Relaxed point defects in CdCuAlTe3 (I-42d)

Each is one defect in a periodic cell, named by the atoms that it adds and removes. Nearby atoms may have rearranged, and its site needn't be the most stable one. Unless it was free, the lattice is the bulk crystal's, which may come from another functional.

One Cu vacancy (Al36Cd36Cu35Te108, charge -1), relaxed in r2SCAN:
215
Lattice="18.5468 0 0 0 18.5468 0 9.2734 9.2734 18.7269" pbc="T T T"
Cd 6.178 0.007 0.001
Cd 3.093 3.088 0.016
Cd 9.279 3.085 0.002
Cd 15.475 3.067 0.023
Cd 0.008 6.176 0.006
Cd 6.179 6.186 0.001
Cd 12.37 6.179 0.001
Cd 3.089 9.278 0.001
Cd 9.276 9.271 0.004
Cd 15.461 9.266 0.002
Cd 6.172 12.373 0.001
Cd 12.362 12.368 0.001
Cd 18.535 12.377 0.006
Cd 3.073 15.48 0.025
Cd 9.27 15.458 0.002
Cd 15.456 15.458 0.014
Cd 12.366 18.543 0.002
Cd 18.546 18.548 0.03
Te 17.026 1.549 1.808
Te 4.67 1.559 1.778
Te 10.844 1.558 1.779
Te 1.515 4.616 1.788
Te 7.706 4.626 1.771
Te 13.889 4.622 1.773
Te 4.659 7.745 1.777
Te 10.848 7.74 1.78
Te 17.027 7.736 1.781
Te 1.52 10.812 1.774
Te 7.701 10.809 1.772
Te 13.888 10.807 1.769
Te 4.656 13.927 1.779
Te 10.839 13.925 1.778
Te 17.031 13.936 1.791
Te 1.52 17.001 1.808
Te 7.702 16.99 1.774
Te 13.878 16.99 1.773
Cu 6.188 3.096 3.225
Cu 12.372 3.089 3.227
Al 3.093 6.178 3.213
Al 9.274 6.181 3.213
Al 15.464 6.169 3.226
Cu 6.184 9.277 3.225
Cu 12.372 9.277 3.225
Cu 18.55 9.276 3.225
Al 3.081 12.375 3.224
Al 9.271 12.365 3.214
Al 15.453 12.37 3.212
Cu 6.178 15.462 3.229
Cu 12.366 15.458 3.224
Al 9.272 18.546 3.216
Cu 18.583 3.059 3.27
Cu 18.513 15.493 3.273
Al 15.468 18.506 3.253
Al 3.077 18.59 3.254
Te 10.868 4.636 4.675
Te 17.046 4.623 4.687
Te 4.701 4.65 4.676
Te 7.682 7.732 4.68
Te 13.863 7.729 4.679
Te 20.046 7.729 4.68
Te 4.686 10.819 4.676
Te 10.867 10.816 4.677
Te 17.049 10.819 4.676
Te 7.681 13.912 4.678
Te 13.848 13.898 4.676
Te 20.048 13.922 4.688
Te 4.684 16.996 4.681
Te 10.868 17 4.68
Te 17.048 17.033 4.745
Te 7.681 20.094 4.681
Te 13.863 20.099 4.682
Te 20.043 20.064 4.745
Al 3.089 3.081 6.109
Al 9.277 3.089 6.15
Cu 6.19 6.189 6.132
Cu 12.359 6.189 6.125
Cu 18.553 6.171 6.128
Al 3.092 9.275 6.149
Al 9.276 9.273 6.149
Al 15.459 9.272 6.149
Cu 6.193 12.358 6.125
Cu 12.362 12.358 6.129
Cu 18.545 12.374 6.129
Al 15.459 15.465 6.11
Cu 12.375 18.545 6.129
Cu 6.175 18.551 6.129
Al 15.458 3.078 6.195
Al 3.091 15.466 6.195
Al 9.275 15.457 6.151
Te 20.039 17.044 7.503
Te 17.058 20.045 7.502
Te 20.072 4.64 7.583
Te 7.706 4.651 7.584
Te 13.867 4.667 7.587
Te 4.664 7.714 7.586
Te 10.842 7.713 7.585
Te 17.029 7.707 7.582
Te 7.707 10.829 7.585
Te 13.884 10.83 7.586
Te 20.066 10.836 7.583
Te 4.682 13.876 7.586
Te 10.844 13.891 7.584
Te 17.022 13.904 7.581
Te 7.701 17.017 7.583
Te 13.887 17.011 7.584
Te 4.657 20.08 7.585
Te 10.847 20.074 7.585
Cd 18.603 15.492 9.312
Cd 21.599 18.491 9.31
Cd 15.495 18.599 9.309
Cd 18.489 21.6 9.312
Cd 9.272 6.177 9.363
Cd 15.456 6.174 9.365
Cd 21.628 6.168 9.353
Cd 6.18 9.272 9.362
Cd 12.366 9.271 9.362
Cd 18.546 9.271 9.36
Cd 9.275 12.368 9.363
Cd 15.464 12.378 9.354
Cd 21.638 12.372 9.365
Cd 6.175 15.455 9.364
Cd 12.373 15.463 9.356
Cd 9.272 18.547 9.363
Cd 6.171 21.628 9.354
Cd 12.372 21.635 9.364
Te 7.74 7.75 11.143
Te 20.108 7.749 11.141
Te 13.924 7.753 11.145
Te 10.804 10.792 11.142
Te 16.983 10.792 11.14
Te 23.167 10.79 11.143
Te 7.742 13.936 11.144
Te 13.925 13.936 11.144
Te 20.099 13.94 11.138
Te 10.803 16.972 11.143
Te 16.992 16.979 11.11
Te 23.162 16.98 11.136
Te 7.739 20.118 11.143
Te 13.93 20.108 11.137
Te 20.103 20.116 11.107
Te 16.99 23.15 11.138
Te 10.804 23.154 11.143
Te 23.169 23.157 11.141
Al 18.549 18.547 12.544
Cu 9.269 9.272 12.599
Cu 15.454 9.274 12.601
Cu 21.633 9.27 12.599
Al 12.368 12.364 12.575
Al 18.549 12.365 12.57
Al 24.73 12.361 12.576
Cu 9.271 15.456 12.601
Cu 15.469 15.472 12.578
Cu 21.633 15.456 12.595
Al 12.369 18.545 12.569
Al 24.724 18.541 12.57
Cu 9.268 21.636 12.599
Cu 15.452 21.635 12.595
Cu 21.624 21.625 12.577
Al 12.363 24.727 12.576
Al 18.545 24.72 12.57
Al 24.726 24.723 12.576
Te 10.819 7.774 14.046
Te 17.003 7.772 14.043
Te 23.184 7.773 14.046
Te 20.09 10.771 14.049
Te 10.821 13.956 14.046
Te 17.002 13.961 14.038
Te 23.185 13.957 14.041
Te 7.724 16.953 14.049
Te 13.914 16.952 14.043
Te 20.085 16.957 14.04
Te 10.822 20.138 14.043
Te 17.007 20.137 14.036
Te 23.18 20.14 14.038
Te 13.907 23.134 14.047
Te 20.092 23.129 14.043
Te 7.726 10.77 14.052
Te 13.908 10.771 14.052
Te 7.725 23.134 14.052
Cu 12.36 9.272 15.505
Cu 18.543 9.27 15.499
Cu 24.726 9.269 15.505
Al 9.277 12.363 15.52
Al 15.458 12.37 15.512
Al 21.641 12.365 15.514
Cu 24.728 15.45 15.502
Cu 12.366 15.457 15.499
Cu 18.544 15.456 15.497
Al 9.274 18.548 15.512
Al 15.46 18.55 15.506
Al 21.634 18.546 15.506
Cu 12.358 21.64 15.502
Cu 18.543 21.634 15.498
Cu 24.721 21.632 15.5
Al 9.271 24.731 15.52
Al 15.454 24.73 15.513
Al 21.636 24.724 15.512
Te 17.016 10.795 16.946
Te 20.078 13.935 16.949
Te 10.833 16.977 16.948
Te 17.015 16.978 16.948
Te 23.196 16.977 16.945
Te 13.897 20.116 16.945
Te 26.261 20.116 16.95
Te 17.015 23.158 16.947
Te 20.078 26.297 16.947
Te 10.831 10.792 16.959
Te 23.198 10.797 16.953
Te 13.895 13.933 16.953
Te 26.26 13.929 16.957
Te 20.079 20.115 16.951
Te 10.834 23.165 16.957
Te 23.199 23.16 16.953
Te 13.896 26.296 16.953
Te 26.264 26.302 16.96
